Relaxed structures from a DFT study of the CsCl-type RuSi(110) / 7 atomic planes of Ta-terminated rock-salt TaN(111) / CsCl-type RuSi(110) junction

They can include metastable forms and reference structures, such as a clean host or a free molecule. Learned potentials proposed many of the starting structures, and made any amorphous part.

The stack (N33Ru80Si80Ta44), relaxed in r2SCAN under constraints:
237
Lattice="8.2359 0 0 0.1958 11.5011 0 0 0 42" pbc="T T F"
Ru 0.025 1.425 6.5
Ru 4.143 1.425 6.5
Si 2.108 2.862 6.5
Si 6.226 2.862 6.5
Ru 0.074 4.3 6.5
Ru 4.192 4.3 6.5
Si 2.157 5.738 6.5
Si 6.275 5.738 6.5
Ru 0.123 7.175 6.5
Ru 4.241 7.175 6.5
Si 2.206 8.613 6.5
Si 6.324 8.613 6.5
Ru 0.172 10.051 6.5
Ru 4.29 10.051 6.5
Si 2.255 11.488 6.5
Si 6.373 11.488 6.5
Ru 2.084 1.425 8.571
Ru 6.202 1.425 8.571
Si 0.049 2.862 8.571
Si 4.167 2.862 8.571
Ru 2.133 4.3 8.571
Ru 6.251 4.3 8.571
Si 0.098 5.738 8.571
Si 4.216 5.738 8.571
Ru 2.182 7.175 8.571
Ru 6.3 7.175 8.571
Si 0.147 8.613 8.571
Si 4.265 8.613 8.571
Ru 2.231 10.051 8.571
Ru 6.349 10.051 8.571
Si 0.196 11.488 8.571
Si 4.314 11.488 8.571
Si 2.072 0.013 10.61
Ru 4.131 1.421 10.636
Ru 4.152 4.287 10.636
Ru 8.304 4.301 10.638
Si 2.145 5.704 10.613
Si 6.261 5.725 10.638
Ru 4.251 7.163 10.609
Ru 8.336 7.176 10.62
Si 2.216 8.606 10.602
Si 6.325 8.61 10.638
Ru 4.318 10.048 10.623
Ru 0.182 10.065 10.618
Si 6.381 11.496 10.639
Ru 0.047 1.436 10.651
Si 2.103 2.858 10.663
Si 6.217 2.859 10.664
Ru 2.18 7.149 12.601
Si 0.173 8.675 12.631
Ru 2.28 10.073 12.628
Ru 6.2 1.414 12.675
Ru 6.195 4.285 12.665
Si 8.301 5.73 12.71
Ru 6.268 7.159 12.705
Si 4.276 8.55 12.678
Ru 6.395 10.041 12.711
Si 4.355 11.466 12.725
Si 0.015 0.046 12.757
Ru 2.118 1.43 12.775
Si 4.166 2.842 12.774
Si 8.264 2.885 12.783
Ru 2.083 4.293 12.756
Si 4.198 5.683 12.755
Si 2.232 8.594 14.485
Ru 0.166 7.291 14.625
Ru 4.33 9.901 14.72
Ru 0.268 10.12 14.725
Ru 4.242 1.277 14.819
Ru 8.181 1.503 14.799
Ru 4.128 4.189 14.837
Ru 8.12 4.426 14.788
Ru 4.157 7.078 14.753
Si 6.396 8.624 14.79
Si 2.39 11.382 14.827
Si 2.076 2.767 14.925
Si 6.182 2.858 14.879
Si 2.044 5.689 14.86
Si 6.258 5.938 14.975
Si 6.428 11.369 14.973
Ta 2.326 8.87 16.931
Ta 0.228 6.386 16.966
Ta 1.257 0.377 17.138
Ta 6.602 1.401 17.139
Ta 3.748 2.542 17.101
Ta 0.742 3.358 17.14
Ta 6.108 4.402 17.079
Ta 5.297 7.826 17.091
Ta 7.412 9.813 17.099
Ta 4.579 10.977 17.105
Ta 3.139 5.511 17.193
N 7.248 7.837 18.08
N 4.967 5.963 18.163
N 3.099 0.747 18.272
N 1.807 7.144 18.258
N 3.965 9.202 18.329
N 1.011 10.042 18.288
N 2.454 3.624 18.378
N 7.731 4.964 18.376
N 0.099 1.79 18.503
N 5.345 2.763 18.472
N 6.272 11.272 18.522
Ta 1.413 5.253 19.372
Ta 7.129 3.277 19.493
Ta 4.168 4.392 19.5
Ta 3.678 7.374 19.492
Ta 5.859 9.36 19.523
Ta 6.512 6.432 19.553
Ta 2.754 10.534 19.636
Ta 8.226 11.463 19.605
Ta 1.937 1.885 19.68
Ta 0.347 8.479 19.681
Ta 4.655 1.097 19.85
N 0.234 6.508 20.518
N 2.272 8.709 20.715
N 4.655 10.657 20.661
N 5.887 4.559 20.829
N 2.921 5.703 20.834
N 6.494 1.592 20.894
N 3.529 2.735 20.899
N 0.59 3.647 20.864
N 7.339 10.087 21.014
N 4.956 8.139 21.066
N 0.944 0.787 21.21
Ta 4.76 6.198 21.878
Ta 7.477 5.409 22.048
Ta 1.029 10.316 22.046
Ta 1.385 7.332 22.123
Ta 6.858 8.262 22.091
Ta 2.902 0.863 22.175
Ta 5.247 2.903 22.227
Ta 2.287 4.017 22.234
Ta 3.752 9.436 22.205
Ta 5.933 11.422 22.236
Ta 8.002 2.042 22.356
N 1.08 5.503 23.224
N 3.339 7.524 23.205
N 4.07 4.531 23.256
N 1.683 2.331 23.352
N 6.96 3.67 23.35
N 0.364 8.754 23.439
N 5.646 9.594 23.399
N 7.607 0.151 23.47
N 6.316 6.548 23.456
N 4.448 1.332 23.565
N 2.362 10.959 23.648
Ta 6.276 1.784 24.535
Ta 3.307 2.893 24.649
Ta 0.437 3.938 24.588
Ta 5.667 4.753 24.627
Ta 2.813 5.893 24.589
Ta 8.158 6.918 24.589
Ta 5.032 7.818 24.623
Ta 2.199 8.983 24.628
Ta 4.313 10.97 24.637
Ta 0.95 0.91 24.762
Ta 7.284 9.925 24.797
Si 3.156 1.356 26.752
Si 3.232 4.437 26.849
Si 7.338 4.528 26.803
Si 3.182 7.427 26.755
Si 7.371 1.606 26.868
Ru 1.295 2.869 26.94
Ru 5.286 3.107 26.891
Ru 1.233 5.793 26.928
Ru 5.172 6.018 26.909
Si 7.219 7.415 26.899
Si 3.213 10.172 26.938
Ru 5.257 0.217 26.974
Ru 1.107 8.676 27.002
Ru 5.279 8.895 27.008
Ru 1.012 0.004 27.104
Si 7.379 10.203 27.243
Si 1.15 4.41 28.945
Ru 3.147 0.136 29.023
Si 1.113 1.565 29.018
Si 5.217 1.612 28.973
Ru 7.331 3.002 28.972
Si 5.248 4.453 28.954
Ru 7.296 5.865 28.953
Si 1.164 7.249 28.971
Si 5.255 7.33 29.003
Ru 3.215 8.755 29.017
Ru 7.234 0.146 29.127
Ru 3.219 3.01 29.063
Ru 3.214 5.881 29.053
Ru 7.33 8.723 29.099
Si 1.201 10.121 29.097
Si 5.334 10.246 29.05
Ru 1.078 0.119 31.108
Ru 5.163 0.132 31.119
Si 3.153 1.569 31.09
Si 7.269 1.591 31.115
Ru 1.111 2.994 31.09
Ru 5.262 3.008 31.092
Si 3.197 4.436 31.064
Si 7.311 4.437 31.064
Ru 1.131 5.858 31.077
Ru 5.283 5.874 31.092
Si 3.229 7.3 31.089
Si 7.343 7.282 31.118
Ru 1.192 8.731 31.11
Ru 5.292 8.747 31.105
Si 3.285 10.186 31.09
Si 7.394 10.19 31.126
Ru 3.115 0.119 33.157
Ru 7.233 0.119 33.157
Si 1.08 1.557 33.157
Si 5.198 1.557 33.157
Ru 3.164 2.994 33.157
Ru 7.282 2.994 33.157
Si 1.129 4.432 33.157
Si 5.247 4.432 33.157
Ru 3.213 5.87 33.157
Ru 7.331 5.87 33.157
Si 1.178 7.307 33.157
Si 5.296 7.307 33.157
Ru 3.262 8.745 33.157
Ru 7.38 8.745 33.157
Si 1.227 10.182 33.157
Si 5.345 10.182 33.157
Ru 1.056 0.119 35.228
Ru 5.174 0.119 35.228
Si 3.139 1.557 35.228
Si 7.257 1.557 35.228
Ru 1.105 2.994 35.228
Ru 5.223 2.994 35.228
Si 3.188 4.432 35.228
Si 7.306 4.432 35.228
Ru 1.154 5.87 35.228
Ru 5.272 5.87 35.228
Si 3.237 7.307 35.228
Si 7.355 7.307 35.228
Ru 1.203 8.745 35.228
Ru 5.321 8.745 35.228
Si 3.286 10.182 35.228
Si 7.404 10.182 35.228

The stack (N33Ru80Si80Ta44), relaxed in r2SCAN under constraints:
237
Lattice="8.2359 0 0 0.1958 11.5011 0 0 0 42" pbc="T T F"
Si 2.059 0 6.5
Si 6.177 0 6.5
Ru 0.024 1.438 6.5
Ru 4.142 1.438 6.5
Si 2.108 2.875 6.5
Si 6.226 2.875 6.5
Ru 0.073 4.313 6.5
Ru 4.191 4.313 6.5
Si 2.157 5.751 6.5
Si 6.275 5.751 6.5
Ru 0.122 7.188 6.5
Ru 4.24 7.188 6.5
Si 2.206 8.626 6.5
Si 6.324 8.626 6.5
Ru 0.171 10.063 6.5
Ru 4.289 10.063 6.5
Si 0 0 8.571
Si 4.118 0 8.571
Ru 2.083 1.438 8.571
Ru 6.201 1.438 8.571
Si 0.049 2.875 8.571
Si 4.167 2.875 8.571
Ru 2.132 4.313 8.571
Ru 6.25 4.313 8.571
Si 0.098 5.751 8.571
Si 4.216 5.751 8.571
Ru 2.181 7.188 8.571
Ru 6.299 7.188 8.571
Si 0.147 8.626 8.571
Si 4.265 8.626 8.571
Ru 2.23 10.063 8.571
Ru 6.348 10.063 8.571
Ru 4.17 1.437 10.625
Ru 0.036 1.451 10.62
Si 2.122 2.9 10.611
Si 6.234 2.88 10.641
Ru 4.185 4.309 10.64
Ru 0.126 7.189 10.635
Ru 4.197 7.176 10.64
Si 2.195 8.595 10.606
Si 6.308 8.616 10.638
Ru 4.297 10.052 10.601
Ru 8.378 10.065 10.621
Si 2.264 11.495 10.605
Si 6.37 11.5 10.637
Ru 0.097 4.324 10.655
Si 2.156 5.744 10.669
Si 6.267 5.745 10.66
Si 0.025 0.063 12.641
Ru 2.131 1.462 12.635
Ru 6.254 7.173 12.646
Ru 2.23 10.035 12.589
Ru 6.254 1.429 12.713
Si 4.21 2.857 12.734
Ru 6.253 4.301 12.686
Si 8.343 8.621 12.692
Ru 6.287 10.049 12.704
Si 4.313 11.44 12.675
Si 0.068 2.929 12.763
Ru 2.178 4.315 12.779
Si 4.218 5.74 12.783
Si 8.314 5.767 12.778
Ru 2.127 7.181 12.775
Si 4.244 8.579 12.758
Si 2.251 11.47 14.484
Ru 0.192 10.15 14.589
Ru 4.19 1.298 14.716
Ru 0.12 1.51 14.746
Si 6.258 0.021 14.809
Ru 4.288 4.191 14.839
Ru 8.25 4.402 14.804
Ru 4.256 7.121 14.819
Ru 8.16 7.316 14.779
Ru 4.167 9.984 14.773
Si 2.246 2.773 14.859
Si 6.282 2.773 14.95
Si 2.163 5.688 14.893
Si 6.253 5.744 14.867
Si 2.078 8.567 14.896
Si 6.287 8.836 14.965
Ta 2.222 0.318 16.91
Ta 0.203 9.257 16.968
Ta 7.252 1.243 17.118
Ta 4.405 2.404 17.077
Ta 6.634 4.328 17.11
Ta 3.689 5.434 17.131
Ta 0.75 6.251 17.079
Ta 6.06 7.312 17.092
Ta 5.298 10.721 17.113
Ta 1.288 3.259 17.156
Ta 3.101 8.466 17.266
N 7.281 10.777 18.067
N 5 8.879 18.226
N 1.744 10.087 18.183
N 0.898 1.406 18.28
N 3.125 3.63 18.318
N 3.797 0.611 18.376
N 5.414 5.655 18.43
N 2.414 6.66 18.38
N 7.717 7.737 18.394
N 6.05 2.679 18.478
N 0.108 4.748 18.476
Ta 1.325 8.218 19.41
Ta 3.556 10.173 19.4
Ta 5.693 0.747 19.465
Ta 7.959 2.873 19.466
Ta 4.236 7.209 19.483
Ta 6.546 9.425 19.546
Ta 1.998 4.911 19.642
Ta 0.557 11.287 19.59
Ta 2.546 1.965 19.682
Ta 4.757 4.015 19.802
Ta 7.04 6.087 19.787
N 2.284 0.092 20.721
N 4.486 2.074 20.765
N 6.724 4.198 20.829
N 0.727 6.439 20.782
N 5.872 7.647 20.827
N 8.267 9.31 20.777
N 7.244 1.387 20.895
N 3.571 5.624 20.89
N 2.988 8.512 20.858
N 5.216 10.644 20.858
N 1.227 3.455 20.978
Ta 0.951 1.546 21.947
Ta 1.642 10.048 21.931
Ta 7.212 10.966 21.864
Ta 3.179 3.636 22.038
Ta 5.408 5.711 22.037
Ta 7.65 7.668 22.102
Ta 3.807 0.602 22.204
Ta 6.032 2.69 22.223
Ta 2.278 6.764 22.249
Ta 4.783 8.891 22.197
Ta 8.298 4.796 22.271
N 5.714 0.76 23.183
N 6.568 9.3 23.23
N 3.479 10.261 23.215
N 7.924 2.876 23.307
N 4.138 7.178 23.287
N 1.196 8.326 23.26
N 0.602 11.336 23.327
N 2.585 2.053 23.375
N 1.927 4.897 23.417
N 4.68 4.231 23.496
N 6.864 6.145 23.508
Ta 0.54 6.509 24.415
Ta 2.213 0.22 24.507
Ta 4.468 2.248 24.535
Ta 8.198 9.538 24.541
Ta 5.279 10.649 24.544
Ta 7.354 1.093 24.565
Ta 6.585 4.272 24.554
Ta 5.787 7.677 24.613
Ta 2.895 8.697 24.569
Ta 3.447 5.691 24.687
Ta 1.294 3.197 24.752
Si 5.419 0.69 26.703
Si 5.613 6.131 26.697
Si 1.22 0.68 26.801
Si 1.588 6.388 26.775
Ru 7.679 7.865 26.837
Si 5.654 9.223 26.809
Si 1.52 9.269 26.764
Ru 7.603 10.785 26.815
Ru 3.345 1.941 26.911
Ru 7.514 2.171 26.937
Si 5.456 3.442 26.856
Ru 7.727 4.985 26.901
Ru 3.741 7.637 26.882
Ru 3.648 10.557 26.855
Ru 3.469 4.787 27.044
Si 1.4 3.48 27.182
Si 3.403 0.523 28.894
Si 7.497 0.598 28.926
Ru 5.455 2.022 28.942
Si 7.66 6.383 28.905
Ru 1.538 7.775 28.896
Si 3.586 9.184 28.883
Si 7.685 9.222 28.881
Ru 1.487 10.642 28.876
Ru 1.341 1.992 29.024
Si 3.446 3.389 29.02
Si 7.586 3.516 28.987
Ru 5.6 4.904 28.951
Si 3.556 6.332 28.963
Ru 5.653 7.78 29.009
Ru 5.648 10.651 28.976
Ru 1.443 4.92 29.066
Si 1.348 0.551 31.048
Si 5.471 0.573 31.02
Ru 3.435 2 31.038
Ru 7.536 2.017 31.032
Si 5.531 3.455 31.023
Ru 3.523 4.888 31.039
Si 5.594 6.339 31.023
Ru 3.545 7.764 31.024
Ru 7.703 7.777 31.023
Si 1.511 9.21 30.992
Si 5.635 9.209 31.001
Ru 3.568 10.629 31.004
Ru 7.718 10.645 31.02
Si 1.403 3.459 31.055
Ru 7.604 4.901 31.053
Si 1.473 6.361 31.053
Si 3.422 0.577 33.088
Si 7.54 0.577 33.088
Ru 1.387 2.015 33.088
Ru 5.505 2.015 33.088
Si 3.471 3.453 33.088
Si 7.588 3.453 33.088
Ru 1.436 4.89 33.088
Ru 5.554 4.89 33.088
Si 3.519 6.328 33.088
Si 7.637 6.328 33.088
Ru 1.485 7.766 33.088
Ru 5.603 7.766 33.088
Si 3.568 9.203 33.088
Si 7.686 9.203 33.088
Ru 1.534 10.641 33.088
Ru 5.652 10.641 33.088
Si 1.363 0.577 35.159
Si 5.481 0.577 35.159
Ru 3.446 2.015 35.159
Ru 7.564 2.015 35.159
Si 1.412 3.453 35.159
Si 5.53 3.453 35.159
Ru 3.495 4.89 35.159
Ru 7.613 4.89 35.159
Si 1.461 6.328 35.159
Si 5.578 6.328 35.159
Ru 3.544 7.766 35.159
Ru 7.662 7.766 35.159
Si 1.509 9.203 35.159
Si 5.627 9.203 35.159
Ru 3.593 10.641 35.159
Ru 7.711 10.641 35.159

The stack (N33Ru80Si80Ta44), relaxed in r2SCAN under constraints:
237
Lattice="8.2359 0 0 0.1958 11.5011 0 0 0 42" pbc="T T F"
Si 2.059 0 6.5
Si 6.177 0 6.5
Ru 0.024 1.438 6.5
Ru 4.142 1.438 6.5
Si 2.108 2.875 6.5
Si 6.226 2.875 6.5
Ru 0.073 4.313 6.5
Ru 4.191 4.313 6.5
Si 2.157 5.751 6.5
Si 6.275 5.751 6.5
Ru 0.122 7.188 6.5
Ru 4.24 7.188 6.5
Si 2.206 8.626 6.5
Si 6.324 8.626 6.5
Ru 0.171 10.063 6.5
Ru 4.289 10.063 6.5
Si 0 0 8.571
Si 4.118 0 8.571
Ru 2.083 1.438 8.571
Ru 6.201 1.438 8.571
Si 0.049 2.875 8.571
Si 4.167 2.875 8.571
Ru 2.132 4.313 8.571
Ru 6.25 4.313 8.571
Si 0.098 5.751 8.571
Si 4.216 5.751 8.571
Ru 2.181 7.188 8.571
Ru 6.299 7.188 8.571
Si 0.147 8.626 8.571
Si 4.265 8.626 8.571
Ru 2.23 10.063 8.571
Ru 6.348 10.063 8.571
Ru 4.171 1.436 10.623
Ru 0.034 1.453 10.618
Si 2.12 2.902 10.61
Si 6.234 2.883 10.639
Ru 4.179 4.309 10.636
Ru 4.201 7.176 10.635
Ru 8.352 7.189 10.638
Si 2.193 8.592 10.614
Si 6.309 8.614 10.638
Ru 4.3 10.052 10.609
Ru 8.385 10.064 10.62
Si 2.265 11.495 10.601
Si 6.373 11.499 10.638
Ru 0.096 4.325 10.651
Si 2.151 5.747 10.663
Si 6.266 5.748 10.664
Si 0.026 0.063 12.631
Ru 2.133 1.462 12.628
Ru 2.229 10.039 12.601
Ru 6.247 1.429 12.711
Si 4.208 2.854 12.725
Ru 6.248 4.302 12.675
Ru 6.243 7.174 12.665
Si 8.35 8.62 12.71
Ru 6.317 10.048 12.705
Si 4.325 11.439 12.678
Si 0.063 2.936 12.757
Ru 2.167 4.32 12.775
Si 4.215 5.732 12.774
Si 8.312 5.775 12.783
Ru 2.131 7.183 12.755
Si 4.246 8.572 12.755
Si 2.281 11.484 14.485
Ru 0.216 10.182 14.626
Ru 4.183 1.289 14.721
Ru 0.12 1.509 14.725
Si 6.249 0.013 14.789
Si 2.242 2.771 14.824
Ru 4.29 4.166 14.819
Ru 8.229 4.393 14.799
Ru 4.173 7.077 14.838
Ru 8.167 7.317 14.788
Ru 4.206 9.967 14.753
Si 2.124 5.654 14.927
Si 6.229 5.749 14.88
Si 2.091 8.577 14.861
Si 6.28 2.758 14.973
Si 6.308 8.832 14.978
Ta 2.177 0.259 16.932
Ta 0.276 9.277 16.967
Ta 7.265 1.202 17.099
Ta 4.433 2.366 17.106
Ta 1.306 3.267 17.136
Ta 6.651 4.291 17.139
Ta 3.798 5.433 17.102
Ta 0.791 6.249 17.142
Ta 6.156 7.294 17.079
Ta 5.344 10.718 17.09
Ta 3.186 8.401 17.194
N 7.295 10.728 18.081
N 5.013 8.854 18.165
N 3.817 0.589 18.329
N 0.863 1.433 18.289
N 3.148 3.637 18.272
N 1.855 10.034 18.26
N 2.504 6.514 18.378
N 7.777 7.857 18.378
N 6.126 2.661 18.523
N 0.152 4.678 18.5
N 5.395 5.655 18.473
Ta 1.459 8.141 19.374
Ta 5.712 0.749 19.523
Ta 7.182 6.164 19.49
Ta 4.214 7.284 19.503
Ta 3.726 10.264 19.495
Ta 2.608 1.924 19.637
Ta 8.081 2.853 19.607
Ta 6.558 9.323 19.554
Ta 1.988 4.775 19.681
Ta 0.395 11.369 19.682
Ta 4.705 3.988 19.85
N 0.281 9.397 20.519
N 2.123 0.101 20.718
N 4.509 2.047 20.661
N 5.937 7.45 20.827
N 2.967 8.595 20.837
N 6.545 4.483 20.893
N 3.577 5.626 20.901
N 0.639 6.537 20.864
N 7.193 1.476 21.014
N 5.004 11.03 21.068
N 0.994 3.679 21.212
Ta 4.807 9.089 21.88
Ta 0.884 1.706 22.046
Ta 7.523 8.301 22.05
Ta 1.432 10.222 22.123
Ta 6.906 11.153 22.093
Ta 3.605 0.826 22.206
Ta 5.786 2.813 22.235
Ta 2.952 3.755 22.177
Ta 5.298 5.794 22.226
Ta 2.333 6.911 22.237
Ta 8.051 4.936 22.356
N 1.127 8.395 23.227
N 3.388 10.415 23.207
N 4.118 7.422 23.257
N 0.218 0.145 23.44
N 5.499 0.986 23.4
N 1.733 5.222 23.353
N 7.008 6.563 23.353
N 7.654 3.045 23.472
N 6.365 9.44 23.458
N 2.215 2.35 23.649
N 4.498 4.224 23.565
Ta 6.325 4.677 24.536
Ta 2.052 0.373 24.629
Ta 4.167 2.36 24.638
Ta 0.485 6.829 24.589
Ta 5.714 7.644 24.628
Ta 2.861 8.786 24.59
Ta 8.207 9.81 24.592
Ta 5.081 10.709 24.624
Ta 3.356 5.784 24.65
Ta 7.137 1.316 24.798
Ta 0.999 3.802 24.763
Si 3.202 4.245 26.751
Si 3.281 7.329 26.85
Si 7.386 7.423 26.804
Si 3.229 10.319 26.756
Si 3.064 1.564 26.94
Si 7.419 4.501 26.869
Ru 1.344 5.761 26.942
Ru 5.336 6.001 26.893
Ru 1.281 8.685 26.93
Ru 5.22 8.912 26.911
Si 7.266 10.309 26.9
Ru 0.958 0.068 27.003
Ru 5.13 0.288 27.008
Ru 5.305 3.111 26.976
Ru 1.059 2.897 27.105
Si 7.229 1.595 27.245
Si 1.198 7.303 28.947
Ru 3.066 0.148 29.018
Ru 3.194 3.03 29.024
Si 1.16 4.458 29.02
Si 5.264 4.505 28.975
Ru 7.379 5.894 28.974
Si 5.295 7.347 28.955
Ru 7.343 8.758 28.954
Si 1.211 10.142 28.972
Si 5.302 10.223 29.005
Ru 7.181 0.114 29.1
Si 1.052 1.513 29.098
Si 5.185 1.639 29.052
Ru 7.281 3.039 29.129
Ru 3.267 5.904 29.065
Ru 3.261 8.776 29.055
Ru 1.044 0.124 31.111
Ru 5.143 0.14 31.106
Si 3.137 1.579 31.092
Si 7.245 1.582 31.128
Ru 1.125 3.013 31.11
Ru 5.21 3.026 31.121
Si 3.201 4.464 31.092
Si 7.317 4.485 31.116
Ru 1.158 5.888 31.092
Ru 5.31 5.902 31.094
Si 3.244 7.33 31.065
Si 7.359 7.331 31.066
Ru 1.178 8.752 31.079
Ru 5.331 8.768 31.094
Si 3.276 10.194 31.09
Si 7.39 10.176 31.119
Ru 3.113 0.138 33.159
Ru 7.231 0.138 33.159
Si 1.079 1.576 33.159
Si 5.196 1.576 33.159
Ru 3.162 3.013 33.159
Ru 7.28 3.013 33.159
Si 1.128 4.451 33.159
Si 5.245 4.451 33.159
Ru 3.211 5.889 33.159
Ru 7.329 5.889 33.159
Si 1.176 7.326 33.159
Si 5.294 7.326 33.159
Ru 3.26 8.764 33.159
Ru 7.378 8.764 33.159
Si 1.225 10.202 33.159
Si 5.343 10.202 33.159
Ru 1.054 0.138 35.23
Ru 5.172 0.138 35.23
Si 3.138 1.576 35.23
Si 7.255 1.576 35.23
Ru 1.103 3.013 35.23
Ru 5.221 3.013 35.23
Si 3.186 4.451 35.23
Si 7.304 4.451 35.23
Ru 1.152 5.889 35.23
Ru 5.27 5.889 35.23
Si 3.235 7.326 35.23
Si 7.353 7.326 35.23
Ru 1.201 8.764 35.23
Ru 5.319 8.764 35.23
Si 3.284 10.202 35.23
Si 7.402 10.202 35.23
